Relaxed structures: TaTi on amorphous HfO2

The learned potential PET-MAD made the oxide and the electrode by melting and quenching. DFT then relaxed the atoms toward forces of 0.1 eV/Å.

A periodic stack of oxide and electrode (Hf42O84Ta34Ti34), relaxed in r2SCAN:
194
Lattice="10.5 0 0 0 10.5 0 0 0 25.9437" pbc="T T T"
Hf 3.724 5.582 0.288
O 8.618 2.827 0.402
Hf 5.322 10.448 0.396
O 1.073 1.983 0.807
O 6.778 8.986 0.97
O 10.482 7.622 1.079
Hf 6.682 6.874 1.155
O 8.932 0.413 1.458
O 0.405 4.531 1.474
O 3.064 4.062 1.658
O 5.223 5.634 1.746
O 1.817 9.706 1.711
O 2.85 6.684 1.784
O 4.499 9.507 2.031
Hf 10.34 9.491 2.027
O 6.06 1.125 2.113
O 8.367 6.362 2.275
Hf 8.265 2.086 2.469
Hf 1.563 3.015 2.51
Hf 10.362 6.14 2.486
Hf 2.975 8.486 2.881
O 10.056 2.722 3.133
O 6.386 7.577 3.12
Hf 6.653 9.573 3.075
Hf 3.769 5.204 3.31
O 8.78 8.782 3.288
O 5.054 3.573 3.483
O 0.953 7.574 3.499
O 2.661 1.602 3.568
Hf 4.678 1.591 3.603
O 7.7 3.473 3.83
O 0.159 10.398 3.819
O 7.877 0.723 3.913
O 1.926 4.428 4.031
O 3.922 7.024 4.215
O 9.557 5.545 4.295
Hf 7.989 7.052 4.335
O 5.165 10.295 4.37
O 2.436 9.351 4.731
Hf 9.509 3.544 5.032
O 7.235 9.012 5.139
Hf 9.085 10.094 5.136
Hf 6.238 3.923 5.18
Hf 1.529 0.715 5.295
O 10.256 1.718 5.545
O 5.44 1.998 5.532
O 6.572 5.96 5.471
Hf 1.096 7.983 5.515
O 4.207 4.647 5.58
O 9.455 7.831 5.761
O 2.283 6.462 6.189
O 2.585 2.261 6.259
Hf 2.194 4.347 6.348
Hf 4.54 6.639 6.277
O 0.366 9.787 6.309
Hf 6.004 10.402 6.279
O 7.952 3.546 6.396
O 0.197 4.295 6.477
O 7.97 0.432 6.835
O 5.146 8.567 6.759
Ti 4.565 2.894 7.294
Ti 9.244 7.331 7.708
Ta 7.289 5.172 7.861
Ti 7.722 2.209 7.967
Ti 0.981 9.68 8.148
Ta 2.364 1.606 8.246
Ti 3.804 8.998 8.236
Ti 10.338 4.879 8.305
Ta 1.881 6.843 8.266
Ti 6.385 8.012 8.524
Ti 8.168 9.925 8.634
Ta 5.058 0.852 8.981
Ti 2.538 4.233 9.32
Ta 4.629 6.26 9.285
Ta 5.963 3.789 9.681
Ta 10.01 0.864 9.97
Ti 10.321 8.208 10.16
Ta 8.972 3.52 10.298
Ta 2.43 0.01 10.435
Ti 7.261 1.325 10.492
Ta 8.159 6.157 10.473
Ti 2.589 7.815 10.705
Ti 5.131 9.393 10.87
Ti 0.559 5.627 10.975
Ta 4.156 2.174 11.147
Ta 1.273 2.566 11.522
Ta 7.99 9.121 11.636
Ta 3.396 4.985 11.755
Ta 5.723 6.71 11.78
Ti 6.458 3.991 12.194
Ta 0.344 9.948 12.239
Ti 8.928 1.695 12.617
Ti 6.126 1.033 12.848
Ti 9.034 4.567 12.863
Ta 3.303 0.054 13.071
Ti 2.873 7.511 13.075
Ta 10.157 7.188 13.177
Ta 5.804 8.826 13.542
Ti 3.692 2.842 13.71
Ti 1.206 4.338 13.715
Ta 7.507 6.593 14.043
Ta 0.811 1.486 14.18
Ti 4.623 5.783 14.33
Ta 8.772 9.762 14.391
Ti 6.635 3.711 14.686
Ta 1.26 9.045 14.721
Ta 6.036 0.722 15.333
Ti 8.789 1.951 15.419
Ti 1.84 6.364 15.429
Ta 3.978 8.386 15.589
Ti 9.212 4.769 15.653
Ta 3.011 0.638 15.802
Ti 4.206 3.272 16.179
Ta 9.71 7.718 16.169
Ta 6.723 8.153 16.162
Ta 0.227 0.172 16.735
Ta 1.399 3.098 16.657
Ta 5.651 5.437 16.731
Ta 6.852 2.775 17.157
Ti 8.189 10.267 17.249
Ti 1.886 8.398 17.398
Ti 4.987 0.097 17.684
Ta 0.278 5.503 17.76
Ti 7.913 6.172 17.819
Ti 2.979 5.476 17.857
Ti 9.669 2.39 18.06
Ti 4.64 7.713 18.281
Ta 2.398 0.71 18.459
O 6.138 1.747 18.843
Hf 4.343 2.878 18.983
O 8.225 10.233 19.258
O 5.636 9.039 19.51
O 3.056 4.55 19.646
O 7.576 6.618 19.717
Hf 1.309 3.358 19.833
O 0.34 5.18 19.788
Hf 10.162 10.392 19.805
O 4.888 6.646 19.937
O 10.085 2.048 20.044
Hf 6.501 0.245 20.177
O 2.774 1.953 20.357
O 1.699 9.988 20.402
O 5.333 3.882 20.723
Hf 9.261 6.009 20.675
O 10.01 8.299 20.74
Hf 6.339 7.635 20.989
O 8.603 4.118 21.301
Hf 4.033 5.437 21.284
Hf 1.485 8.113 21.419
O 7.447 1.568 21.486
Hf 3.114 0.4 21.701
O 5.065 0.511 21.721
O 2.271 6.295 21.759
O 7.123 9.419 21.803
O 9.835 0.268 21.926
Hf 6.811 3.413 21.896
O 0.917 3.392 21.952
O 7.997 7.008 22.242
Hf 9.709 2.308 22.308
O 3.187 8.927 22.262
O 10.346 6.12 22.418
O 5.057 6.924 22.482
Hf 9.094 8.851 22.681
O 3.421 4.213 22.842
O 0.651 8.621 23.134
Hf 1.4 5 23.223
Hf 6.545 0.54 23.316
O 5.584 2.455 23.431
O 7.049 4.664 23.441
O 2.634 1.169 23.488
O 8.081 2.181 23.723
O 9.811 3.981 23.805
Hf 8.777 5.848 23.927
Hf 4.054 8.027 24.023
O 8.192 10.069 24.04
Hf 3.741 2.795 24.287
O 9.21 7.744 24.445
O 5.252 9.711 24.355
O 0.079 1.648 24.453
O 2.609 6.547 24.573
O 2.045 3.813 24.923
O 0.229 5.762 24.994
O 2.516 9.079 25.047
Hf 6.915 3.509 25.09
Hf 0.713 7.814 25.131
Hf 1.789 0.465 25.435
Hf 8.943 0.817 25.391
O 6.7 1.2 25.461
O 4.944 3.96 25.484
O 5.044 7.064 25.551
Hf 0.131 3.572 25.651
O 7.643 5.419 25.713
O 0.021 9.866 25.719
O 3.716 1.206 25.845

A periodic stack of oxide and electrode (Hf42O84Ta34Ti34), relaxed in r2SCAN:
194
Lattice="10.5 0 0 0 10.5 0 0 0 25.4474" pbc="T T T"
O 6.524 8.875 0.013
O 0.534 0.877 0.146
O 4.407 0.915 0.154
Hf 7.404 0.127 0.327
O 9.146 7.748 0.288
O 6.907 2.038 0.735
O 0.848 5.427 0.692
Hf 2.292 7.159 0.83
O 3.473 8.864 0.998
O 4.381 3.088 1.452
O 6.794 6.784 1.519
Hf 5.288 8.152 1.508
O 3.996 6.334 1.596
O 9.429 3.161 1.705
O 2.352 0.873 1.785
O 8.875 10.267 1.769
Hf 0.212 1.258 2.15
O 5.953 10.173 2.091
O 6.356 4.508 2.24
Hf 4.297 1.174 2.269
Hf 0.118 4.66 2.425
O 1.152 7.389 2.449
Hf 9.636 8.031 2.354
O 9.13 6.077 2.49
Hf 7.573 2.994 2.63
Hf 4.326 4.635 2.76
O 0.91 2.85 3.178
O 2.255 5.075 3.219
O 7.909 8.371 3.268
Hf 7.135 6.188 3.491
O 5.415 7.845 3.506
O 6.135 1.731 3.596
Hf 7.458 10.321 3.613
O 8.744 1.46 3.652
O 0.572 0.097 3.75
O 3.846 0.098 3.981
O 3.776 2.881 4.101
O 8.024 4.299 4.094
O 5.341 5.347 4.376
O 10.351 7.849 4.38
O 0.207 5.01 4.625
Hf 1.476 6.692 4.56
Hf 1.98 3.55 4.811
O 2.711 8.269 5.002
Hf 4.706 8.751 5.073
O 8.152 6.665 5.216
Hf 2.05 10.207 5.289
O 6.161 10.154 5.313
Hf 9.864 1.017 5.378
Hf 5.047 1.464 5.429
O 8.535 9.933 5.368
O 1.461 1.7 5.636
O 2.81 5.27 5.72
Hf 8.878 4.821 5.885
O 9.475 2.903 5.981
Hf 9.298 8.117 6.157
O 0.301 9.705 6.207
O 5.186 7.304 6.306
Hf 4.94 5.213 6.449
O 3.832 10.497 6.368
O 4.98 3.011 6.761
O 6.968 4.725 6.764
O 0.845 6.78 6.752
Ta 7.42 10.453 7.227
Ti 2.019 5.039 7.568
Ta 1.525 2.07 7.713
Ti 9.457 2.486 7.916
Ti 6.578 2.414 8.088
Ti 5.475 7.923 8.137
Ti 0.405 10.117 8.124
Ta 2.039 7.777 8.232
Ti 3.358 0.022 8.287
Ti 3.818 3.015 8.412
Ti 7.261 5.47 8.521
Ti 10.062 6.294 8.499
Ti 8.38 8.439 8.987
Ti 4.07 5.875 9.314
Ti 0.481 3.942 9.716
Ta 6.112 10.176 9.75
Ta 8.852 0.667 9.817
Ta 8.357 3.573 10.149
Ta 5.499 3.704 10.396
Ti 3.668 8.618 10.35
Ti 1.123 1.231 10.546
Ta 1.489 6.336 10.523
Ta 6.437 7.234 10.644
Ta 0.662 8.87 10.676
Ti 2.819 3.756 10.954
Ti 4.028 1.026 11.137
Ti 9.124 6.312 11.14
Ta 8.34 9.231 11.688
Ta 6.757 1.483 11.963
Ta 4.598 6.035 12.209
Ti 9.365 2.275 12.295
Ta 7.052 4.512 12.412
Ti 0.395 4.602 12.528
Ta 5.429 9.157 12.515
Ti 2.4 7.524 12.746
Ti 4.665 3.001 12.989
Ta 1.878 2.233 13.245
Ta 10.245 7.529 13.268
Ta 2.733 10.088 13.386
Ti 0.071 10.428 13.358
Ta 7.273 7.261 13.481
Ta 2.815 4.888 13.953
Ta 8.857 5.089 14.18
Ta 7.808 10.43 14.177
Ti 5.096 0.526 14.438
Ti 9.988 2.549 14.736
Ta 6.96 2.65 14.752
Ta 4.171 7.611 14.824
Ta 5.682 5.188 14.953
Ta 0.711 5.77 15.472
Ti 1.64 8.405 15.602
Ti 9.476 8.548 15.61
Ta 3.979 2.726 15.691
Ti 1.579 0.79 15.761
Ta 6.492 8.665 15.897
Ta 9.2 0.663 16.51
Ta 8.009 6.128 16.502
Ta 3.362 5.408 16.639
Ti 1.347 3.319 16.725
Ti 3.709 9.845 16.665
Ti 6.095 0.891 17.041
Ti 8.598 3.357 16.989
Ta 5.793 3.89 17.57
Ta 5.622 6.827 17.669
Ta 10.335 6.807 17.773
Ti 0.698 9.652 17.898
Ti 8.342 8.871 17.993
Ti 2.719 7.369 18.309
O 4.438 0.04 18.363
Hf 3.455 1.88 18.432
O 1.665 2.888 18.627
O 5.609 2.204 18.821
O 9.264 3.164 18.977
Hf 7.658 1.728 19.269
O 4.514 7.845 19.257
O 10.236 5.539 19.367
O 5.027 4.413 19.549
Hf 8.213 4.961 19.455
O 1.003 0.064 19.605
Hf 5.749 9.528 19.605
Hf 0.249 1.943 19.701
O 6.634 6.45 19.807
O 7.661 8.902 19.769
O 2.605 6.174 19.915
O 9.073 0.908 20.634
Hf 4.608 6.12 20.578
O 7.32 3.366 20.732
O 6.299 0.809 20.789
O 3.404 2.075 20.787
Hf 0.796 6.34 20.848
O 9.61 7.61 20.811
Hf 5.219 2.887 20.91
Hf 10.268 9.482 20.882
O 1.526 8.284 21.216
Hf 7.66 7.456 21.378
O 8.56 5.467 21.522
O 0.718 2.198 21.635
O 5.891 8.648 21.619
O 3.956 4.387 21.847
O 1.306 4.92 22.227
O 6.064 5.707 22.239
O 8.544 9.441 22.174
Hf 7.629 0.802 22.365
O 3.819 7.088 22.35
Hf 2.377 3.059 22.47
Hf 7.596 4.184 22.776
O 6.02 2.648 22.89
O 0.453 9.937 22.865
O 8.712 2.391 23.052
Hf 2.17 8.11 23.103
O 0.222 7.127 23.198
O 7.748 7.611 23.5
Hf 4.427 5.499 23.622
Hf 5.469 8.806 23.565
O 2.244 1.33 23.671
Hf 0.074 1.45 23.683
O 3.588 9.429 23.737
O 6.349 0.159 23.782
Hf 9.576 8.679 23.965
O 0.724 3.317 24.064
O 3.667 3.668 24.216
Hf 0.401 5.243 24.157
O 8.835 5.134 24.273
O 8.889 0.148 24.39
O 2.511 6.344 24.371
O 6.261 4.611 24.596
O 5.325 7.034 24.673
Hf 5.244 2.685 24.97
O 1.326 8.704 25.049
Hf 7.392 6.441 25.124
Hf 2.495 0.074 25.29

A periodic stack of oxide and electrode (Hf42O84Ta34Ti34), relaxed in r2SCAN:
194
Lattice="10.5 0 0 0 10.5 0 0 0 25.6008" pbc="T T T"
O 0.953 1.023 0.202
Hf 1.124 4.766 0.523
O 8.11 2.972 0.727
Hf 6.016 10.032 0.674
O 10.019 6.174 1.008
O 9.74 9.582 1.082
Hf 9.685 1.502 1.168
O 7.293 5.851 1.235
O 4.163 0.518 1.345
O 2.044 6.603 1.27
Hf 0.529 8.065 1.262
O 7.416 8.399 1.295
O 4.789 3.281 1.372
O 10.386 3.463 1.538
O 4.547 6.633 1.544
O 2.143 9.358 1.565
O 7.502 0.506 2.016
Hf 6.489 2.302 1.963
O 2.454 4.322 2.087
Hf 8.727 4.741 2.214
O 5.288 9.08 2.416
Hf 6.236 7.222 2.543
Hf 8.757 9.559 2.821
Hf 3.439 2.784 3.023
Hf 3.524 9.864 2.987
O 9.934 0.798 3.108
Hf 3.16 6.101 3.064
O 2.351 1.046 3.223
O 7.665 3.284 3.225
O 10.399 8.328 3.286
O 5.153 1.739 3.602
O 2.641 8.043 3.608
O 7.084 5.789 3.724
O 9.584 5.589 3.79
O 7.545 8.362 3.933
O 4.218 4.446 4.127
O 4.832 6.89 4.248
Hf 0.785 1.43 4.568
O 2.074 3.036 4.576
O 9.962 2.983 4.76
O 1.832 5.745 4.761
O 4.324 9.946 4.92
Hf 8.283 6.904 5.105
Hf 1.195 8.088 5.067
Hf 5.913 5.061 5.21
O 7.477 0.742 5.331
O 1.105 10.086 5.419
Hf 10.499 4.833 5.518
Hf 5.465 1.05 5.597
Hf 8.21 2.638 5.733
O 6.202 3.101 5.682
O 10.166 6.964 5.798
O 8.18 4.871 5.939
Hf 4.783 8.218 5.874
Hf 2.944 4.335 5.982
O 6.453 6.914 6.182
O 2.899 7.853 6.306
O 3.932 2.396 6.425
O 6.079 9.585 6.815
O 1.25 3.6 6.926
O 4.696 5.05 6.878
Ti 8.079 10.296 7.083
Ti 0.479 10.192 7.392
Ti 5.41 3.189 7.702
Ta 9.836 7.623 7.794
Ta 10.305 2.466 7.883
Ti 7.064 7.75 7.948
Ti 2.73 2.39 8.028
Ti 8.53 4.718 7.964
Ti 2.136 7.816 8.069
Ti 1.015 5.018 8.433
Ti 5.593 10.421 8.593
Ti 7.597 1.998 8.907
Ta 3.831 5.17 8.893
Ta 2.566 0.166 9.471
Ta 8.115 9.522 9.918
Ta 6.649 4.462 10.246
Ta 8.541 6.614 10.163
Ta 10.31 0.991 10.252
Ta 0.477 8.793 10.284
Ta 4.562 2.428 10.382
Ta 9.505 3.725 10.369
Ti 5.867 7.429 10.44
Ta 3.209 8.011 10.426
Ta 1.77 3.15 10.567
Ti 0.88 6.128 10.726
Ti 5.253 10.253 10.985
Ta 3.852 5.261 11.525
Ta 7.607 1.614 11.616
Ta 2.173 0.12 12.167
Ti 9.391 7.354 12.594
Ta 7.102 9.256 12.628
Ta 8.542 4.411 12.846
Ti 6.628 6.303 12.815
Ta 1.671 7.689 12.821
Ta 9.751 10.161 12.753
Ta 10.382 2.254 12.903
Ta 5.839 3.512 12.934
Ta 4.414 8.296 12.865
Ti 1.004 4.868 13.003
Ta 2.977 2.783 13.05
Ti 5.004 0.856 13.335
Ti 4.092 5.249 14.124
Ta 7.421 1.814 14.536
Ta 3.228 9.885 14.905
Ta 8.061 8.366 15.029
Ta 1.509 1.448 15.121
Ti 0.478 8.947 15.053
Ta 9.853 6.199 15.163
Ti 7.022 4.822 15.329
Ta 5.354 7.459 15.27
Ti 9.531 3.281 15.389
Ta 2.529 7.157 15.367
Ti 4.593 2.911 15.471
Ta 1.727 4.418 15.549
Ti 5.915 10.089 15.528
Ti 9.358 0.33 15.792
Ti 4.105 5.458 16.922
Ti 3.934 0.994 17.124
Ti 7.049 6.933 17.257
Ti 7.095 2.839 17.416
Ti 1.036 6.69 17.402
Ti 4.177 8.694 17.398
Ti 9.582 4.592 17.532
Ta 9.292 8.53 17.509
Ti 1.324 10.334 17.48
Ti 1.479 2.831 17.699
Ti 7.178 10.486 17.869
Ta 9.437 1.865 18.212
O 4.017 5.36 18.851
O 6.812 6.494 19.133
O 6.482 3.361 19.252
O 9.655 5.477 19.34
O 1.675 6.661 19.266
O 4.712 8.417 19.329
O 0.823 10.141 19.421
Hf 4.44 3.389 19.466
O 9.063 8.405 19.648
O 2.259 3.203 19.687
O 6.646 10.337 19.829
Hf 7.78 4.887 19.854
Hf 4.455 10.466 19.875
Hf 1.024 4.86 19.954
Hf 0.606 8.271 19.98
Hf 7.096 8.233 20.197
Hf 1.017 1.47 20.273
O 9.37 1.595 20.265
Hf 3.888 6.642 20.463
Hf 7.305 1.816 20.69
O 2.768 0.609 20.825
O 5.049 1.894 20.879
O 5.153 4.915 21.035
O 2.505 8.359 21.023
O 2.523 5.465 21.41
O 7.969 6.242 21.519
O 7.49 3.683 21.621
O 5.517 7.298 21.584
O 0.116 4.677 21.764
O 0.173 7.646 21.939
O 7.337 8.945 22.097
O 4.744 10.195 22.212
O 1.456 2.329 22.26
Hf 3.599 1.422 22.492
Hf 6.379 5.329 22.58
O 7.595 1.142 22.673
O 10.388 10.323 22.743
O 3.708 3.427 22.916
Hf 9.659 6.128 22.892
Hf 1.746 8.651 22.873
Hf 1.851 4.327 22.998
Hf 5.406 8.62 23.16
O 3.476 7.637 23.332
Hf 8.541 9.828 23.406
O 2.263 0.021 23.499
O 9.634 3.015 23.834
Hf 0.406 1.523 23.867
O 8.133 5.437 24.029
O 6.068 3.795 24.057
O 9.144 7.889 24.12
Hf 7.733 2.531 24.246
O 0.734 5.653 24.151
O 5.883 6.748 24.213
O 3.833 1.492 24.572
O 6.88 9.213 24.581
O 1.701 3.262 24.811
O 8.997 0.83 24.882
Hf 4.313 3.392 24.946
O 3.291 5.201 24.889
O 1.669 8.364 24.978
Hf 7.639 7.049 25.211
O 4.422 9.065 25.204
Hf 3.462 7.134 25.371
O 6.319 1.415 25.525
Hf 2.755 10.449 25.54

A periodic stack of oxide and electrode (Hf42O84Ta34Ti34), relaxed in r2SCAN:
194
Lattice="10.5 0 0 0 10.5 0 0 0 25.2353" pbc="T T T"
O 9.826 0.347 0.042
Hf 3.629 1.717 0.042
O 5.139 0.205 0.096
O 9.366 8.282 0.141
Hf 6.016 4.349 0.157
Hf 3.489 6.94 0.151
O 1.607 1.377 0.496
Hf 7.814 7.099 0.797
O 9.492 5.87 1.124
O 1.827 6.227 1.179
O 7.587 10.162 1.225
O 9.159 2.828 1.327
O 3.563 8.654 1.343
O 4.364 5.557 1.421
O 3.284 3.226 1.48
O 5.919 2.767 1.571
O 6.017 7.72 1.659
O 0.947 9.336 1.66
Hf 5.418 9.696 1.784
O 7.134 5.302 1.902
O 3.775 0.724 2.123
Hf 7.652 1.696 2.122
Hf 9.518 9.473 2.212
Hf 2.518 4.803 2.377
Hf 9.147 4.54 2.628
O 8.438 7.85 2.675
O 0.66 3.983 2.916
Hf 2.513 9.749 2.9
Hf 4.58 2.375 3.057
Hf 5.598 6.098 3.053
O 9.021 0.647 3.212
O 6.125 0.74 3.16
O 1.496 0.786 3.62
O 7.834 3.145 3.575
O 3.602 6.218 3.82
O 4.562 9.275 3.829
O 2.998 3.437 3.974
O 5.425 4.26 4.002
O 9.223 5.662 4.264
O 9.947 8.997 4.339
Hf 1.155 2.469 4.501
O 6.403 6.98 4.607
O 2.193 8.762 4.602
Hf 8.337 7.567 4.685
O 4.889 1.869 5.046
O 7.545 9.451 5.104
Hf 5.794 10.433 5.218
Hf 9.054 0.452 5.332
O 9.894 2.287 5.318
Hf 6.668 3.338 5.386
Hf 3.83 7.811 5.412
Hf 3.237 4.863 5.484
O 7.284 1.441 5.831
O 1.29 4.162 5.786
O 1.95 6.597 5.873
Hf 0.766 8.336 5.982
O 2.175 1.814 6.285
Hf 9.977 4.979 6.32
O 9.602 7.087 6.331
O 8.022 4.406 6.354
O 5.014 9.012 6.445
O 10.437 10.207 6.634
O 4.262 6.221 6.694
Ti 4.141 2.01 6.904
Ti 1.92 3.451 7.625
Ti 1.704 0.528 7.692
Ti 2.295 6.293 7.877
Ti 4.732 4.711 7.993
Ta 6.974 1.213 8.096
Ti 4.504 9.997 8.051
Ti 7.694 4.593 8.291
Ta 9.184 9.943 8.369
Ti 9.672 7.084 8.483
Ti 9.791 2.183 8.816
Ta 1.697 8.564 8.824
Ta 6.992 7.265 9.08
Ta 0.168 4.619 9.361
Ti 4.909 2.286 9.507
Ti 2.198 2.051 10.032
Ta 4.194 7.323 10.014
Ti 2.94 4.786 10.144
Ta 6.271 9.636 10.142
Ta 0.551 10.497 10.413
Ti 7.619 3.163 10.509
Ta 5.709 5.073 10.618
Ta 3.264 9.793 10.693
Ta 8.394 0.805 10.82
Ta 8.673 5.776 10.921
Ta 1.059 6.928 10.86
Ta 9.09 8.54 10.873
Ta 10.404 2.763 11.663
Ta 5.456 1.062 11.883
Ta 6.449 7.395 11.923
Ta 2.465 3.58 12.521
Ti 3.653 6.319 12.654
Ti 2.553 0.773 12.851
Ti 5.091 3.468 12.923
Ti 0.533 5.501 12.996
Ta 7.432 9.733 13.011
Ti 10.098 10.489 12.99
Ta 7.298 5.057 13.21
Ti 1.429 8.361 13.243
Ti 4.331 9.181 13.201
Ta 8.222 2.162 13.337
Ta 9.121 7.433 13.388
Ti 0.701 2.099 14.387
Ti 6.088 0.691 14.655
Ta 6.13 8.013 14.816
Ti 2.107 4.714 14.936
Ta 3.605 2.102 15.134
Ti 9.731 4.196 15.062
Ta 4.872 5.316 15.063
Ta 6.754 3.377 15.328
Ta 3.019 7.471 15.314
Ta 9.247 9.424 15.431
Ta 1.57 10.146 15.516
Ti 7.96 6.237 15.634
Ta 0.189 7.085 16.029
Ti 8.813 1.663 16.174
Ta 4.344 9.901 16.221
Ta 0.989 2.8 16.927
Ti 7.073 9.757 17.014
Ta 5.712 1.608 17.237
Ti 5.069 7.207 17.236
Ti 4.049 3.698 17.361
Ti 2.069 5.531 17.419
Ta 6.669 4.734 17.693
Ti 9.685 4.964 17.665
Ti 2.509 8.578 17.813
Ti 2.926 1.084 17.946
Ti 7.961 7.365 17.928
O 9.78 1.877 17.969
Hf 10.364 10.325 18.028
O 6.995 9.117 18.917
O 6.282 6.386 18.996
O 0.973 8.902 18.996
O 4.745 4.263 19.101
O 3.989 8.035 19.177
O 6.165 1.233 19.309
Hf 8.147 1.97 19.343
Hf 5.004 9.8 19.302
O 2.16 5.718 19.448
O 7.28 3.812 19.481
Hf 0.432 7.042 19.603
O 9.949 5.154 19.701
Hf 4.174 6.079 19.703
O 3.614 0.769 19.838
O 8.905 7.472 19.842
O 9.133 0.029 19.881
Hf 1.112 3.457 20.034
Hf 4.766 2.529 20.171
Hf 7.943 5.549 20.352
O 9.752 2.804 20.561
O 1.139 1.348 20.683
Hf 7.823 8.964 20.809
O 2.996 3.071 21.034
O 7.745 1.633 21.382
O 1.061 7.493 21.386
O 5.955 9.375 21.441
O 7.134 7.028 21.56
Hf 9.868 0.978 21.667
O 4.05 6.399 21.721
O 5.298 3.867 21.818
O 1.174 4.444 21.838
O 3.301 9.495 21.878
Hf 2.633 0.969 21.996
O 8.015 4.396 22
O 4.788 1.304 22.18
O 8.879 9.71 22.417
Hf 2.604 7.708 22.473
Hf 9.914 4.332 22.714
Hf 6.666 2.599 22.777
O 0.839 0.163 22.937
Hf 3.4 4.21 22.861
O 9.806 6.241 23.242
Hf 5.959 6.865 23.156
O 9.735 2.301 23.29
Hf 5.103 10.046 23.252
O 2.497 2.537 23.548
O 6.884 0.69 23.656
O 2.365 5.904 23.814
O 4.382 8.065 23.825
O 3.115 0.098 24.066
O 4.744 5.508 24.135
O 6.822 8.482 24.159
O 4.804 3.062 24.291
Hf 8.219 9.908 24.326
O 1.661 8.107 24.37
O 7.399 3.347 24.46
O 7.098 5.961 24.561
O 0.292 4.304 24.657
Hf 1.249 10.041 24.817
Hf 0.337 6.414 24.864
Hf 10.487 2.402 25.146
